Relaxed crystal structures

Sr3B2S6 (R-3c), relaxed in r2SCAN:
{"group": "R-3c", "cell": {"a": 10.934, "c": 15.085}, "sites": [["Sr", "18e", 0.37, 0, 0.25], ["B", "12c", 0, 0, 0.1142], ["S", "36f", 0.0187, 0.1754, 0.3882]]}
